Relaxed surfaces of Fe3O8 (R-3m)

Miller indices refer to the conventional cell with roughly a = 6.7 Å, c = 9.5 Å. A slab's termination, or an adsorbate's site, needn't be the most stable one. Unless it was free, the lattice is the bulk crystal's, which may come from another functional.

A (0001) slab (12 Fe and 32 O atoms, net moment 21.1 μB), relaxed in r2SCAN with the first 22 atoms held:
44
Lattice="6.5799 0 0 -3.2725 5.7084 0 0 0 25.2594" pbc="T T F"
O 1.995 0.353 10.175
O 4.593 0.359 10.171
O 5.28 1.545 10.171
O 1.299 1.551 10.168
O 2.607 3.81 10.168
O 3.994 3.802 10.175
O 0.023 3.799 11.446
Fe 3.288 0.001 11.72
Fe 1.652 2.855 11.72
Fe 4.942 2.855 11.72
O 3.281 1.911 11.994
O -0.689 1.908 13.265
O 0.697 1.9 13.272
O -1.976 4.165 13.269
O 2.006 4.159 13.272
O -1.289 5.351 13.269
O 1.31 5.358 13.265
O 3.307 1.897 14.544
Fe 1.645 0.953 14.818
Fe 4.935 0.953 14.818
Fe 3.299 3.807 14.818
O 6.564 0.009 15.092
O 2.543 0.079 7.206
O 3.805 0.143 7.223
O 5.076 2.337 7.223
O 4.504 3.463 7.206
O 1.304 2.301 7.268
O 1.96 3.433 7.268
O 6.565 0.009 8.273
Fe 0.028 1.908 8.636
Fe 1.667 4.735 8.636
Fe -1.684 4.788 8.679
O -0.043 3.837 8.892
O 1.317 2.242 16.343
O -1.177 2.319 16.272
O 2.017 3.451 16.343
O 0.71 5.576 16.272
O 2.614 0.17 16.524
O 4.46 3.356 16.524
Fe -1.584 4.73 17.719
Fe 0.021 1.931 17.757
Fe 1.643 4.73 17.757
O -3.233 5.686 18.135
O -0.033 3.831 18.35
